Relaxed structures: Pm-3m ZrRh3(110) on I-42d CuInS2(110)

2 cells of ZrRh3(110) on 1 of CuInS2(110), with [1-1-1] along [1-11]; the film is strained by +0.1% and −0.9% in the plane and +0.5% along its normal. The learned potential PET-MAD placed the film on the substrate, for up to three pairs of terminations. DFT then relaxed up to 6 Å on each side of the interface, with the rest of the substrate held and the rest of the film rigid, and the same atoms of each slab alone.

The interface (12 Cu, 12 In, 30 Rh, 24 S and 10 Zr atoms), relaxed in r2SCAN+rVV10:
88
Lattice="6.7768 0 0 -2.3177 6.3681 0 0 0 50.4" pbc="T T F"
S 1.046 3.769 7.369
S 5.702 0.843 7.493
In 1.35 5.997 8.102
Cu -0.854 2.984 8.169
Cu 2.058 3.312 9.351
S 4.342 3.916 9.438
In 0.067 0.03 9.518
S 2.329 0.976 9.658
S 1.138 4.064 11.344
In 5.593 3.179 11.453
Cu 1.089 6.367 11.453
S 5.591 0.704 11.578
S 2.187 0.704 13.29
Cu 0 0 13.403
In 2.23 3.184 13.403
S 4.546 4.072 13.515
S 5.705 0.888 15.233
In 3.388 0 15.346
Cu -1.159 3.184 15.346
S 1.028 3.888 15.459
S 4.416 3.888 17.177
In 0 0 17.29
Cu 2.23 3.184 17.29
S 2.316 0.888 17.403
S 1.157 4.072 19.12
Cu 3.388 0 19.233
In -1.159 3.184 19.233
S 5.575 0.704 19.346
S 2.187 0.704 21.064
Cu 0 0 21.177
In 2.23 3.184 21.177
S 4.546 4.072 21.29
S 5.705 0.888 23.007
In 3.388 0 23.12
Cu -1.159 3.184 23.12
S 1.028 3.888 23.233
S 4.383 3.901 24.893
In 6.769 0.006 25.084
Cu 2.226 3.189 25.054
S 2.306 0.92 25.168
S 1.144 4.143 26.812
In -1.122 3.165 26.872
Cu 3.39 0.082 26.997
S 5.625 0.703 27.192
Cu 0.27 0.04 28.908
S 2.418 0.787 28.954
S 4.731 4.132 28.988
In 1.361 4.009 29.325
Rh 3.624 0.03 30.691
Rh 1.307 1.693 30.695
Rh -0.903 3.225 30.703
Rh 3.495 4.849 30.727
Rh 5.853 0.861 32.006
Zr 3.584 2.445 32.117
Rh 1.302 4.035 32.101
Zr -0.951 5.625 32.088
Rh 3.603 0.068 33.462
Rh 1.332 1.645 33.454
Rh -0.95 3.242 33.465
Rh 3.563 4.839 33.453
Zr 5.853 0.857 34.827
Rh 3.573 2.455 34.835
Zr 1.306 4.041 34.842
Rh -0.966 5.631 34.834
Rh 3.598 0.064 36.221
Rh 1.325 1.655 36.222
Rh -0.95 3.248 36.221
Rh 3.554 4.839 36.222
Rh 5.85 0.859 37.616
Zr 3.576 2.451 37.616
Rh 1.302 4.043 37.616
Zr -0.971 5.635 37.616
Rh 3.595 0.064 38.996
Rh 1.327 1.653 38.997
Rh -0.952 3.248 38.996
Rh 3.556 4.837 38.997
Zr 5.848 0.86 40.376
Rh 3.575 2.449 40.406
Zr 1.3 4.044 40.376
Rh -0.972 5.633 40.406
Rh 3.597 0.063 41.816
Rh 1.323 1.655 41.816
Rh -0.95 3.247 41.816
Rh 3.553 4.839 41.816
Zr 3.577 2.45 43.002
Zr -0.971 5.634 43.002
Rh 5.849 0.857 43.073
Rh 1.302 4.041 43.073

The strained slab of Pm-3m ZrRh3(110) alone (30 Rh and 10 Zr atoms), relaxed in r2SCAN+rVV10:
40
Lattice="6.7768 0 0 -2.3177 6.3681 0 0 0 25.6" pbc="T T F"
Rh 3.595 0.069 6.666
Rh 1.303 1.674 6.665
Rh -0.952 3.253 6.666
Rh 3.532 4.858 6.665
Rh 5.837 0.872 7.925
Zr 3.563 2.464 7.907
Rh 1.29 4.056 7.925
Zr -0.984 5.647 7.908
Rh 3.576 0.082 9.318
Rh 1.321 1.661 9.318
Rh -0.971 3.266 9.318
Rh 3.551 4.845 9.318
Zr 5.837 0.872 10.703
Rh 3.563 2.464 10.69
Zr 1.29 4.056 10.703
Rh -0.984 5.648 10.69
Rh 3.585 0.077 12.078
Rh 1.312 1.667 12.079
Rh -0.962 3.261 12.078
Rh 3.542 4.852 12.079
Rh 5.837 0.871 13.473
Zr 3.564 2.464 13.473
Rh 1.29 4.056 13.473
Zr -0.984 5.648 13.473
Rh 3.583 0.077 14.853
Rh 1.314 1.665 14.854
Rh -0.964 3.261 14.853
Rh 3.543 4.849 14.854
Zr 5.835 0.873 16.233
Zr 1.288 4.057 16.233
Rh 3.563 2.462 16.263
Rh -0.985 5.646 16.263
Rh 3.585 0.075 17.672
Rh 1.31 1.667 17.673
Rh -0.963 3.259 17.672
Rh 3.54 4.851 17.673
Rh 5.836 0.869 18.93
Zr 3.564 2.463 18.859
Rh 1.289 4.053 18.93
Zr -0.983 5.647 18.859

The interface (12 Cu, 12 In, 30 Rh, 24 S and 10 Zr atoms), relaxed in r2SCAN+rVV10:
88
Lattice="6.7768 0 0 -2.3177 6.3681 0 0 0 50.4" pbc="T T F"
S 1.046 3.769 7.308
S 5.702 0.843 7.432
In 1.35 5.997 8.041
Cu -0.854 2.984 8.108
Cu 2.058 3.312 9.29
S 4.342 3.916 9.377
In 0.067 0.03 9.457
S 2.329 0.976 9.597
S 1.138 4.064 11.283
In 5.593 3.179 11.392
Cu 1.089 6.367 11.392
S 5.591 0.704 11.517
S 2.187 0.704 13.229
Cu 0 0 13.342
In 2.23 3.184 13.342
S 4.546 4.072 13.455
S 5.705 0.888 15.172
In 3.388 0 15.285
Cu -1.159 3.184 15.285
S 1.028 3.888 15.398
S 4.416 3.888 17.116
In 0 0 17.229
Cu 2.23 3.184 17.229
S 2.316 0.888 17.342
S 1.157 4.072 19.059
Cu 3.388 0 19.172
In -1.159 3.184 19.172
S 5.575 0.704 19.285
S 2.187 0.704 21.003
Cu 0 0 21.116
In 2.23 3.184 21.116
S 4.546 4.072 21.229
S 5.705 0.888 22.947
In 3.388 0 23.059
Cu -1.159 3.184 23.059
S 1.028 3.888 23.172
S 4.38 3.885 24.831
Cu 2.201 3.197 25.035
In 4.45 6.356 25.019
S 2.299 0.91 25.097
In -1.104 3.141 26.796
S 1.15 4.124 26.834
Cu 3.418 0.041 26.901
S 5.611 0.687 27.112
S 2.228 0.898 28.71
S 4.399 4.042 28.735
Cu -2.156 6.305 28.954
In 1.692 3.58 29.251
Rh 0.924 1.592 30.752
Rh 3.3 5.002 30.769
Zr 3.347 0.119 30.865
Zr 5.53 3.232 30.901
Rh 3.234 2.512 32.101
Rh 0.993 4.085 32.089
Rh -1.274 5.678 32.145
Rh 5.551 0.901 32.193
Rh 3.301 0.096 33.546
Zr 1.027 1.708 33.563
Rh 5.525 3.283 33.553
Zr 3.237 4.87 33.564
Rh 3.28 2.481 34.929
Rh 1.003 4.077 34.926
Rh -1.27 5.668 34.92
Rh 5.557 0.89 34.95
Zr 3.296 0.099 36.319
Rh 1.022 1.691 36.32
Zr 5.526 3.283 36.319
Rh 3.252 4.875 36.32
Rh 5.548 0.895 37.714
Rh 3.273 2.488 37.713
Rh 1 4.079 37.714
Rh -1.274 5.672 37.713
Rh 3.295 0.098 39.089
Zr 1.021 1.693 39.092
Rh 5.524 3.282 39.089
Zr 3.251 4.877 39.092
Rh 5.54 0.901 40.473
Rh 3.282 2.481 40.474
Rh 0.993 4.085 40.473
Rh -1.265 5.665 40.474
Zr 3.296 0.099 41.893
Rh 1.022 1.69 41.853
Zr 5.526 3.283 41.893
Rh 3.252 4.874 41.853
Rh 5.578 0.872 43.122
Rh 3.249 2.503 43.121
Rh 1.031 4.056 43.122
Rh -1.298 5.687 43.121

The strained slab of Pm-3m ZrRh3(110) alone (30 Rh and 10 Zr atoms), relaxed in r2SCAN+rVV10:
40
Lattice="6.7768 0 0 -2.3177 6.3681 0 0 0 25.6" pbc="T T F"
Zr 3.296 0.101 6.735
Rh 1.022 1.693 6.671
Zr 5.525 3.285 6.735
Rh 3.251 4.877 6.671
Rh 5.554 0.892 7.902
Rh 3.267 2.494 7.903
Rh 1.007 4.076 7.902
Rh -1.281 5.678 7.903
Rh 3.296 0.101 9.332
Rh 5.525 3.285 9.332
Zr 1.022 1.693 9.372
Zr 3.251 4.877 9.372
Rh 5.544 0.899 10.748
Rh 3.277 2.487 10.748
Rh 0.997 4.083 10.748
Rh -1.271 5.671 10.748
Zr 3.296 0.102 12.128
Rh 1.022 1.693 12.128
Zr 5.526 3.286 12.128
Rh 3.252 4.877 12.128
Rh 5.548 0.897 13.523
Rh 3.273 2.49 13.522
Rh 1 4.081 13.523
Rh -1.274 5.675 13.522
Rh 3.295 0.101 14.898
Zr 1.021 1.695 14.901
Rh 5.524 3.285 14.898
Zr 3.25 4.88 14.901
Rh 5.54 0.904 16.282
Rh 3.282 2.483 16.283
Rh 0.993 4.088 16.282
Rh -1.265 5.667 16.283
Zr 3.296 0.101 17.701
Rh 1.022 1.692 17.662
Zr 5.525 3.285 17.701
Rh 3.252 4.877 17.662
Rh 5.578 0.874 18.93
Rh 3.249 2.505 18.93
Rh 1.031 4.058 18.93
Rh -1.298 5.689 18.93
